Relaxed structures from a DFT study of the MnP-type NiSi(010) / 7 atomic planes of N-terminated rock-salt TiN(111) / bcc Mo(110) junction

They can include metastable forms and reference structures, such as a clean host or a free molecule. Learned potentials proposed many of the starting structures, and made any amorphous part.

The stack (Mo99N76Ni69Si69Ti57), relaxed in r2SCAN under constraints:
370
Lattice="7.7317 0 0 -2.1425 18.5441 0 0 0 43" pbc="T T F"
Si 1.623 0.148 6.5
Si 6.17 0.769 6.5
Ni 2.67 2.242 6.5
Ni 0.392 3.653 6.5
Si 5.834 3.857 6.5
Si 2.649 4.478 6.5
Ni 6.88 5.951 6.5
Ni 4.602 7.362 6.5
Si 2.312 7.565 6.5
Si -0.872 8.186 6.5
Ni 3.359 9.66 6.5
Ni 1.081 11.071 6.5
Si -1.209 11.274 6.5
Si 3.338 11.895 6.5
Ni -0.162 13.368 6.5
Ni 5.292 14.78 6.5
Si 3.002 14.983 6.5
Si -0.183 15.604 6.5
Ni 4.048 17.077 6.5
Ni 1.771 18.489 6.5
Ni 0.004 0.009 8.166
Si 4.235 1.482 8.166
Si 1.051 2.103 8.166
Ni 6.493 2.306 8.166
Ni 4.215 3.718 8.166
Si 0.714 5.191 8.166
Si 5.261 5.812 8.166
Ni 2.971 6.015 8.166
Ni 0.694 7.426 8.166
Si 4.925 8.899 8.166
Si 1.74 9.52 8.166
Ni -0.55 9.724 8.166
Ni 4.904 11.135 8.166
Si 1.404 12.608 8.166
Si 5.951 13.229 8.166
Ni 3.661 13.432 8.166
Ni 1.383 14.844 8.166
Si 5.614 16.317 8.166
Si 2.43 16.938 8.166
Ni 0.139 17.141 8.166
Si 1.623 0.148 9.831
Si 6.17 0.769 9.831
Ni 2.67 2.242 9.831
Ni 0.392 3.653 9.831
Si 5.834 3.857 9.831
Si 2.649 4.478 9.831
Ni 6.88 5.951 9.831
Ni 4.602 7.362 9.831
Si 2.312 7.565 9.831
Si -0.872 8.186 9.831
Ni 3.359 9.66 9.831
Ni 1.081 11.071 9.831
Si -1.209 11.274 9.831
Si 3.338 11.895 9.831
Ni -0.162 13.368 9.831
Ni 5.292 14.78 9.831
Si 3.002 14.983 9.831
Si -0.183 15.604 9.831
Ni 4.048 17.077 9.831
Ni 1.771 18.489 9.831
Si 5.631 16.363 11.448
Ni 0.011 0.036 11.492
Si 4.258 1.482 11.492
Si 1.079 2.083 11.5
Ni 6.505 2.311 11.484
Ni 4.232 3.719 11.503
Si 0.738 5.205 11.492
Si 5.279 5.824 11.523
Ni 2.985 6.016 11.5
Ni 0.702 7.436 11.521
Si 4.925 8.887 11.517
Si 1.741 9.515 11.503
Ni -0.561 9.718 11.506
Ni 4.887 11.126 11.482
Si 1.405 12.603 11.479
Si 5.931 13.201 11.46
Ni 3.637 13.43 11.477
Ni 1.348 14.85 11.474
Si 2.393 16.934 11.453
Ni 0.12 17.156 11.49
Ni 5.229 14.818 13.014
Ni 0.43 3.642 13.104
Ni 1.067 11.062 13.143
Ni -0.156 13.388 13.083
Si 2.944 15.01 13.107
Ni 4.012 17.098 13.065
Ni 1.801 18.464 13.136
Si 1.657 0.101 13.207
Si 6.21 0.787 13.172
Ni 2.715 2.205 13.155
Si 5.875 3.841 13.165
Si 2.686 4.449 13.18
Ni 6.913 5.95 13.178
Ni 4.623 7.374 13.211
Si 2.341 7.522 13.204
Si -0.85 8.213 13.228
Ni 3.348 9.66 13.164
Si -1.244 11.268 13.172
Si 3.316 11.895 13.157
Si -0.271 15.646 13.194
Si 5.934 13.316 14.552
Si 1.389 12.687 14.739
Ni 3.619 13.547 14.704
Ni 1.291 14.891 14.678
Ni 7.73 0.001 14.791
Si 4.372 1.389 14.829
Si 1.08 2.155 14.819
Ni 6.508 2.326 14.816
Ni 4.304 3.65 14.847
Si 5.289 5.771 14.809
Si 1.672 9.483 14.815
Si 5.392 16.262 14.844
Si 2.379 16.817 14.808
Si 0.776 5.085 14.864
Ni 3.001 5.87 14.937
Ni 0.757 7.376 14.85
Si 4.923 9.009 14.859
Ni -0.627 9.813 14.898
Ni 4.86 11.262 14.897
Ni -0.091 16.985 15.044
Ni 2.905 2.15 16.333
Ni 6.949 5.893 16.291
Ni 4.765 7.409 16.35
Ni 1.009 11.129 16.265
Ni 3.778 15.65 16.258
Si 3.978 18.138 16.322
Ni 1.684 18.319 16.287
Si 1.527 0.357 16.398
Ni 3.242 9.659 16.375
Si 3.137 12.01 16.383
Ni 0.334 3.554 16.493
Si 2.425 7.385 16.475
Si -0.689 8.172 16.468
Ni 5.26 13.142 16.559
Si 5.749 3.937 16.672
Si 3.049 4.4 16.699
Si -1.286 11.163 16.771
Si 0.215 16.112 17.125
N 6.617 2.914 17.916
N 1.761 3.898 17.909
N 4.432 4.644 17.878
N 3.873 1.836 18.049
N 0.231 11.563 18.001
N 0.79 14.66 18.002
N 1.257 17.341 18.012
N 4.108 18.41 18.026
N 1.173 0.761 18.058
N 2.121 6.798 18.094
N -0.179 8.638 18.074
N 5.452 10.589 18.118
N 3.128 12.52 18.055
N 3.609 15.483 18.113
N -1.265 16.416 18.077
N -0.619 5.764 18.173
N 4.863 7.681 18.222
N 2.609 9.642 18.174
N 5.874 13.53 18.212
Ti 4.48 0.213 18.988
Ti 1.362 12.964 18.977
Ti 4.739 16.767 19.016
Ti 7.248 1.245 19.055
Ti 2.277 2.171 19.086
Ti 0.023 4.181 19.107
Ti 5.454 6.093 19.12
Ti 0.961 9.994 19.105
Ti 4.175 13.894 19.088
Ti 4.969 3.083 19.192
Ti 0.455 7.045 19.18
Ti 3.219 8.056 19.215
Ti 5.925 8.985 19.236
Ti 3.703 10.913 19.162
Ti -0.848 14.802 19.234
Ti 2.01 15.81 19.197
Ti 2.714 5.129 19.255
Ti -1.315 11.945 19.319
Ti -0.345 17.795 19.276
N 5.605 1.489 20.346
N 0.592 2.498 20.348
N 2.889 0.541 20.395
N 3.326 3.466 20.401
N 6.054 4.435 20.412
N 1.063 5.431 20.431
N 2.01 11.289 20.403
N -0.177 13.226 20.443
N 2.511 14.183 20.39
N 5.258 15.188 20.431
N 3.018 17.141 20.384
N -2.012 18.105 20.392
N 3.786 6.388 20.462
N 6.521 7.36 20.474
N 1.511 8.356 20.468
N 4.272 9.338 20.482
N -0.703 10.283 20.485
N 4.752 12.248 20.472
N 0.29 16.155 20.47
Ti 1.21 0.89 21.625
Ti 3.945 1.845 21.597
Ti 6.676 2.825 21.633
Ti 1.659 3.788 21.618
Ti 3.097 12.594 21.623
Ti 3.621 15.514 21.644
Ti 4.078 18.448 21.58
Ti 4.391 4.768 21.673
Ti -0.608 5.736 21.658
Ti 2.11 6.726 21.691
Ti 4.839 7.686 21.691
Ti -0.142 8.693 21.706
Ti 2.597 9.651 21.694
Ti 5.331 10.618 21.726
Ti 0.368 11.604 21.674
Ti 5.856 13.564 21.685
Ti 0.865 14.54 21.657
Ti -1.378 16.488 21.683
Ti 1.358 17.47 21.67
N 4.572 0.231 22.874
N 7.289 1.192 22.866
N 2.278 2.17 22.884
N 5.002 3.131 22.88
N -0.009 4.103 22.889
N 2.711 5.082 22.899
N 5.441 6.06 22.916
N 0.43 7.046 22.928
N 3.162 8.031 22.943
N 0.92 9.988 22.941
N 3.665 10.979 22.933
N -1.299 11.943 22.937
N 1.457 12.923 22.914
N 4.191 13.895 22.907
N -0.786 14.877 22.91
N 1.962 15.852 22.889
N 4.684 16.834 22.878
N -0.307 17.808 22.876
N 5.906 9.002 22.951
Ti 2.903 0.536 24.076
Ti 5.624 1.512 24.06
Ti 0.601 2.493 24.075
Ti 3.335 3.457 24.079
Ti 6.048 4.435 24.089
Ti 1.036 5.402 24.088
Ti 3.752 6.395 24.11
Ti 6.476 7.367 24.117
Ti 1.48 8.352 24.133
Ti 4.226 9.335 24.138
Ti -0.754 10.321 24.149
Ti 1.997 11.294 24.114
Ti 4.754 12.286 24.112
Ti -0.216 13.27 24.106
Ti 2.535 14.25 24.092
Ti 5.29 15.213 24.086
Ti 0.306 16.184 24.087
Ti 3.046 17.153 24.079
Ti -1.958 18.121 24.068
N 1.273 0.891 25.337
N 3.985 1.853 25.342
N 6.688 2.823 25.339
N 1.66 3.791 25.348
N 5.886 13.62 25.348
N 0.921 14.593 25.347
N 3.677 15.566 25.337
N -1.313 16.536 25.338
N 1.426 17.5 25.339
N 4.15 18.468 25.338
N 4.354 4.767 25.351
N 7.061 5.737 25.364
N 2.033 6.709 25.375
N 4.752 7.689 25.394
N -0.246 8.672 25.396
N 2.51 9.667 25.394
N 5.281 10.67 25.385
N 0.343 11.667 25.373
N 3.114 12.643 25.353
Mo 4.658 0.25 26.631
Mo 7.364 1.227 26.63
Mo 2.332 2.19 26.637
Mo 5.024 3.159 26.635
Mo -0.019 4.123 26.644
Mo 0.802 9.962 26.634
Mo 3.599 10.931 26.627
Mo -1.319 11.916 26.62
Mo 1.482 12.915 26.626
Mo 4.249 13.905 26.613
Mo -0.716 14.887 26.611
Mo 2.05 15.869 26.612
Mo 4.791 16.849 26.619
Mo -0.205 17.827 26.621
Mo 2.668 5.086 26.656
Mo 5.356 6.052 26.663
Mo 0.32 7.028 26.667
Mo 3.026 8.002 26.669
Mo 5.766 8.984 26.653
Mo 1.102 0.55 28.926
Mo 3.724 1.473 28.914
Mo 6.354 2.396 28.906
Mo 1.255 3.324 28.902
Mo 3.892 4.255 28.902
Mo 6.53 5.188 28.903
Mo 1.43 6.119 28.908
Mo 4.055 7.048 28.916
Mo 6.665 7.977 28.929
Mo 1.529 8.903 28.946
Mo 4.019 12.628 28.95
Mo -1.151 13.568 28.939
Mo 1.424 14.504 28.949
Mo 4.076 18.181 28.94
Mo 4.106 9.826 28.969
Mo -1.07 10.753 28.985
Mo 1.474 11.686 28.977
Mo 4.009 15.432 28.955
Mo -1.129 16.352 28.956
Mo 1.47 17.267 28.951
Mo 5.048 0.584 31.135
Mo -0.076 1.508 31.13
Mo 2.535 2.431 31.126
Mo 5.148 3.355 31.124
Mo 0.029 4.279 31.125
Mo 2.64 5.204 31.126
Mo 5.248 6.127 31.132
Mo 0.119 7.05 31.138
Mo 2.716 7.972 31.147
Mo 2.773 13.553 31.15
Mo 5.366 14.481 31.143
Mo 0.231 15.413 31.141
Mo 2.831 16.345 31.142
Mo 5.43 17.275 31.141
Mo 0.3 18.203 31.139
Mo 5.307 8.894 31.154
Mo 0.16 9.82 31.154
Mo 2.743 10.756 31.151
Mo 5.327 11.692 31.152
Mo 0.182 12.624 31.154
Mo 1.208 0.573 33.343
Mo 3.806 1.501 33.343
Mo 6.405 2.428 33.343
Mo 1.273 3.355 33.343
Mo 3.872 4.282 33.343
Mo 6.471 5.209 33.343
Mo 1.338 6.137 33.343
Mo 3.937 7.064 33.343
Mo 6.536 7.991 33.343
Mo 1.403 8.918 33.343
Mo 4.002 9.845 33.343
Mo -1.131 10.773 33.343
Mo 1.468 11.7 33.343
Mo 4.067 12.627 33.343
Mo -1.065 13.554 33.343
Mo 1.534 14.481 33.343
Mo 4.133 15.409 33.343
Mo -1 16.336 33.343
Mo 1.599 17.263 33.343
Mo 4.198 18.19 33.343
Mo 5.073 0.573 35.546
Mo -0.059 1.501 35.546
Mo 2.54 2.428 35.546
Mo 5.139 3.355 35.546
Mo 0.006 4.282 35.546
Mo 2.605 5.209 35.546
Mo 5.204 6.137 35.546
Mo 0.071 7.064 35.546
Mo 2.67 7.991 35.546
Mo 5.269 8.918 35.546
Mo 0.136 9.845 35.546
Mo 2.735 10.773 35.546
Mo 5.334 11.7 35.546
Mo 0.201 12.627 35.546
Mo 2.8 13.554 35.546
Mo 5.399 14.481 35.546
Mo 0.267 15.409 35.546
Mo 2.866 16.336 35.546
Mo 5.465 17.263 35.546
Mo 0.332 18.19 35.546

The stack (Mo99N76Ni69Si69Ti57), relaxed in r2SCAN under constraints:
370
Lattice="7.7317 0 0 -2.1425 18.5441 0 0 0 43" pbc="T T F"
Si 1.623 0.148 6.5
Si 6.17 0.769 6.5
Ni 2.67 2.242 6.5
Ni 0.392 3.653 6.5
Si 5.834 3.857 6.5
Si 2.649 4.478 6.5
Ni 6.88 5.951 6.5
Ni 4.602 7.362 6.5
Si 2.312 7.565 6.5
Si -0.872 8.186 6.5
Ni 3.359 9.66 6.5
Ni 1.081 11.071 6.5
Si -1.209 11.274 6.5
Si 3.338 11.895 6.5
Ni -0.162 13.368 6.5
Ni 5.292 14.78 6.5
Si 3.002 14.983 6.5
Si -0.183 15.604 6.5
Ni 4.048 17.077 6.5
Ni 1.771 18.489 6.5
Ni 0.004 0.009 8.166
Si 4.235 1.482 8.166
Si 1.051 2.103 8.166
Ni 6.493 2.306 8.166
Ni 4.215 3.718 8.166
Si 0.714 5.191 8.166
Si 5.261 5.812 8.166
Ni 2.971 6.015 8.166
Ni 0.694 7.426 8.166
Si 4.925 8.899 8.166
Si 1.74 9.52 8.166
Ni -0.55 9.724 8.166
Ni 4.904 11.135 8.166
Si 1.404 12.608 8.166
Si 5.951 13.229 8.166
Ni 3.661 13.432 8.166
Ni 1.383 14.844 8.166
Si 5.614 16.317 8.166
Si 2.43 16.938 8.166
Ni 0.139 17.141 8.166
Si 1.623 0.148 9.831
Si 6.17 0.769 9.831
Ni 2.67 2.242 9.831
Ni 0.392 3.653 9.831
Si 5.834 3.857 9.831
Si 2.649 4.478 9.831
Ni 6.88 5.951 9.831
Ni 4.602 7.362 9.831
Si 2.312 7.565 9.831
Si -0.872 8.186 9.831
Ni 3.359 9.66 9.831
Ni 1.081 11.071 9.831
Si -1.209 11.274 9.831
Si 3.338 11.895 9.831
Ni -0.162 13.368 9.831
Ni 5.292 14.78 9.831
Si 3.002 14.983 9.831
Si -0.183 15.604 9.831
Ni 4.048 17.077 9.831
Ni 1.771 18.489 9.831
Ni 7.708 0.024 11.504
Si 4.206 1.478 11.511
Si 1.029 2.096 11.478
Ni 6.464 2.313 11.488
Ni 4.204 3.727 11.502
Si 0.737 5.196 11.486
Si 5.282 5.788 11.479
Ni 2.982 6.007 11.474
Ni 0.713 7.426 11.518
Si 4.944 8.914 11.473
Si 1.774 9.495 11.493
Ni -0.538 9.718 11.475
Ni 4.906 11.137 11.482
Si 1.429 12.629 11.474
Si 5.955 13.229 11.499
Ni 3.664 13.436 11.485
Ni 1.378 14.857 11.497
Si 5.596 16.325 11.507
Si 2.398 16.968 11.516
Ni 0.112 17.155 11.511
Ni 2.633 2.274 13.138
Ni 0.402 3.648 13.109
Si 5.844 3.894 13.144
Ni 4.646 7.342 13.07
Si 2.394 7.521 13.142
Ni 1.101 11.056 13.061
Si -1.191 11.262 13.128
Si 3.347 11.856 13.147
Ni -0.145 13.349 13.145
Ni 4.003 17.108 13.147
Si 1.555 0.204 13.185
Si 6.078 0.83 13.175
Si 2.669 4.521 13.225
Ni 6.898 5.948 13.154
Si -0.837 8.197 13.173
Ni 3.408 9.612 13.178
Ni 5.274 14.769 13.156
Si 3.007 14.953 13.166
Si -0.201 15.587 13.16
Ni 1.719 18.542 13.238
Ni 0.753 7.4 14.645
Ni 7.579 0.113 14.811
Ni 6.444 2.416 14.848
Ni 4.304 3.878 14.828
Si 0.669 5.152 14.823
Si 5.076 8.795 14.818
Si 1.708 9.562 14.785
Ni -0.559 9.775 14.768
Ni 4.963 11.077 14.803
Si 1.433 12.477 14.83
Si 5.95 13.189 14.77
Ni 1.429 14.757 14.808
Si 5.563 16.39 14.798
Si 2.333 16.86 14.786
Ni 0.039 17.139 14.782
Si 3.994 1.662 14.93
Si 1.063 2.134 14.917
Si 5.331 6.003 14.907
Ni 3.659 13.281 14.894
Ni 2.896 5.974 15.005
Ni 3.534 9.607 16.241
Ni 1.568 18.452 16.23
Si 6.198 4.275 16.266
Si 2.206 7.79 16.346
Ni -0.126 13.29 16.254
Ni 5.43 14.816 16.314
Ni 3.899 17.035 16.335
Si 5.89 0.803 16.352
Si 3.085 14.78 16.44
Si -0.011 15.568 16.42
Ni 0.608 3.683 16.528
Ni 4.562 7.387 16.503
Ni 0.983 10.957 16.463
Si -0.837 18.417 16.484
Si 6.393 11.342 16.626
Si 3.697 11.825 16.66
Ni 2.379 1.899 16.837
Si 3.048 4.969 17.064
N 5.081 12.036 17.838
N 3.576 3.48 17.945
N -0.482 10.306 17.859
N 2.413 11.289 17.866
N 3.203 0.443 18.04
N 5.94 1.384 17.996
N 6.316 4.335 17.991
N 1.493 5.204 17.951
N 4.04 6.173 17.989
N 6.808 7.236 18.047
N 1.806 8.131 18
N 4.504 9.159 17.974
N 0.501 16.023 18.029
N -1.578 18.005 18.015
N 0.924 2.39 18.069
N 0.041 13.149 18.133
N 2.784 14.185 18.055
N 3.299 17.025 18.144
N 5.533 15.075 18.183
Ti 0.099 8.602 18.893
Ti 7.023 2.694 19.049
Ti -0.262 5.718 18.951
Ti 5.148 7.579 19.026
Ti 2.917 9.548 19.033
Ti 1.634 17.401 19.046
Ti 4.237 1.792 19.062
Ti 5.594 10.457 19.136
Ti 0.662 11.566 19.08
Ti 6.111 13.482 19.077
Ti 1.117 14.431 19.14
Ti 4.381 18.31 19.104
Ti 1.521 0.802 19.175
Ti 1.965 3.677 19.23
Ti 4.752 4.65 19.213
Ti 2.417 6.628 19.22
Ti 3.363 12.512 19.215
Ti 3.888 15.447 19.178
Ti -1.128 16.377 19.179
N 0.76 6.941 20.336
N 6.246 8.879 20.309
N 1.22 9.868 20.291
N 3.961 10.842 20.347
N 4.844 0.135 20.368
N 7.581 1.095 20.39
N 2.615 2.068 20.397
N 5.343 3.03 20.357
N 0.312 4.029 20.366
N 3.064 4.992 20.419
N 5.802 5.963 20.351
N 3.508 7.917 20.357
N -1.035 11.817 20.364
N 1.712 12.813 20.389
N 4.445 13.774 20.421
N -0.55 14.753 20.422
N 2.18 15.747 20.426
N 4.951 16.731 20.426
N -0.032 17.685 20.419
Ti 6.86 7.279 21.534
Ti 3.179 0.448 21.621
Ti 5.92 1.446 21.597
Ti 0.938 2.398 21.629
Ti 3.669 3.376 21.623
Ti 6.421 4.342 21.595
Ti 1.407 5.311 21.63
Ti 4.127 6.302 21.626
Ti 1.831 8.27 21.56
Ti 4.565 9.228 21.557
Ti -0.419 10.203 21.582
Ti 2.308 11.173 21.575
Ti 5.037 12.141 21.618
Ti 0.042 13.125 21.609
Ti 2.765 14.107 21.649
Ti 5.502 15.077 21.644
Ti 3.273 17.042 21.644
Ti 0.527 16.072 21.662
Ti -1.725 18.019 21.653
N -0.259 5.669 22.838
N 2.467 6.642 22.832
N 5.204 7.609 22.831
N 0.186 8.572 22.821
N 2.9 9.548 22.831
N 5.634 10.51 22.828
N 0.627 11.487 22.837
N 1.524 0.784 22.881
N 4.272 1.763 22.87
N 7.008 2.738 22.862
N 2.014 3.713 22.87
N 4.759 4.691 22.854
N 3.354 12.469 22.857
N 6.086 13.448 22.87
N 1.084 14.433 22.882
N 3.825 15.418 22.896
N -1.158 16.398 22.893
N 1.596 17.379 22.887
N 4.349 18.365 22.877
Ti 0.358 4.049 24.047
Ti 3.097 5.021 24.049
Ti 5.831 5.99 24.044
Ti 0.822 6.963 24.023
Ti 3.533 7.921 24.027
Ti 6.252 8.901 24.011
Ti 1.233 9.877 24.026
Ti 3.968 10.841 24.026
Ti -1.053 11.818 24.041
Ti 1.664 12.793 24.044
Ti 4.828 0.134 24.059
Ti 7.581 1.126 24.054
Ti 2.607 2.108 24.058
Ti 5.353 3.08 24.054
Ti 4.395 13.782 24.07
Ti -0.598 14.762 24.074
Ti 2.144 15.744 24.085
Ti 4.902 16.724 24.087
Ti -0.076 17.71 24.088
N 3.188 0.509 25.31
N 5.952 1.477 25.301
N 0.981 2.456 25.301
N 3.737 3.431 25.304
N 6.481 4.398 25.298
N 1.478 5.368 25.296
N 4.204 6.334 25.298
N -0.812 7.303 25.293
N 1.896 8.271 25.291
N 4.6 9.234 25.293
N -0.428 10.203 25.288
N 2.275 11.173 25.297
N 4.971 12.148 25.308
N -0.05 13.119 25.324
N 2.667 14.093 25.334
N 5.405 15.077 25.348
N 0.432 16.072 25.342
N 3.211 17.07 25.338
N -1.739 18.07 25.323
Mo 1.545 0.777 26.574
Mo 4.32 1.769 26.573
Mo 7.076 2.748 26.568
Mo 2.102 3.732 26.572
Mo 4.856 4.713 26.576
Mo -0.149 5.691 26.58
Mo 2.57 6.667 26.582
Mo 5.278 7.632 26.587
Mo 0.246 8.606 26.583
Mo 2.939 9.568 26.592
Mo 5.629 10.535 26.588
Mo 0.584 11.494 26.598
Mo 3.273 12.462 26.609
Mo 5.967 13.43 26.62
Mo 0.945 14.411 26.615
Mo 3.681 15.384 26.607
Mo -1.276 16.361 26.583
Mo 1.525 17.34 26.571
Mo 4.337 18.32 26.578
Mo 4.071 0.487 28.902
Mo 6.631 1.43 28.893
Mo 1.474 2.365 28.901
Mo 4.06 3.293 28.91
Mo 6.655 4.215 28.911
Mo 1.524 5.131 28.905
Mo 4.129 6.043 28.893
Mo 6.743 6.96 28.878
Mo 1.634 7.88 28.867
Mo 4.265 8.806 28.856
Mo -0.833 9.733 28.852
Mo 1.804 10.664 28.852
Mo 4.441 11.593 28.854
Mo -0.657 12.525 28.858
Mo 1.967 13.454 28.866
Mo 4.578 14.38 28.88
Mo -0.56 15.306 28.899
Mo 2.016 16.232 28.92
Mo 4.571 17.155 28.938
Mo -0.618 18.09 28.926
Mo 0.234 0.485 31.106
Mo 2.824 1.414 31.102
Mo 5.419 2.343 31.095
Mo 0.284 3.275 31.094
Mo 2.882 4.207 31.095
Mo 5.483 5.138 31.094
Mo 0.353 6.066 31.091
Mo 2.959 6.992 31.087
Mo 5.566 7.915 31.082
Mo 0.446 8.839 31.078
Mo 3.058 9.762 31.076
Mo 5.671 10.686 31.075
Mo 0.551 11.609 31.078
Mo 3.158 12.533 31.082
Mo 5.762 13.455 31.091
Mo 0.627 14.377 31.098
Mo 3.217 15.299 31.105
Mo 5.802 16.225 31.106
Mo 0.653 17.16 31.102
Mo 3.237 18.097 31.104
Mo 4.12 0.489 33.295
Mo 6.719 1.416 33.295
Mo 1.586 2.343 33.295
Mo 4.185 3.271 33.295
Mo 6.784 4.198 33.295
Mo 1.651 5.125 33.295
Mo 4.25 6.052 33.295
Mo 6.849 6.979 33.295
Mo 1.717 7.907 33.295
Mo 4.316 8.834 33.295
Mo -0.817 9.761 33.295
Mo 1.782 10.688 33.295
Mo 4.381 11.615 33.295
Mo -0.752 12.543 33.295
Mo 1.847 13.47 33.295
Mo 4.446 14.397 33.295
Mo -0.687 15.324 33.295
Mo 1.912 16.251 33.295
Mo 4.511 17.179 33.295
Mo -0.621 18.106 33.295
Mo 0.254 0.489 35.498
Mo 2.853 1.416 35.498
Mo 5.452 2.343 35.498
Mo 0.319 3.271 35.498
Mo 2.918 4.198 35.498
Mo 5.517 5.125 35.498
Mo 0.385 6.052 35.498
Mo 2.984 6.979 35.498
Mo 5.583 7.907 35.498
Mo 0.45 8.834 35.498
Mo 3.049 9.761 35.498
Mo 5.648 10.688 35.498
Mo 0.515 11.615 35.498
Mo 3.114 12.543 35.498
Mo 5.713 13.47 35.498
Mo 0.58 14.397 35.498
Mo 3.179 15.324 35.498
Mo 5.778 16.251 35.498
Mo 0.645 17.179 35.498
Mo 3.244 18.106 35.498
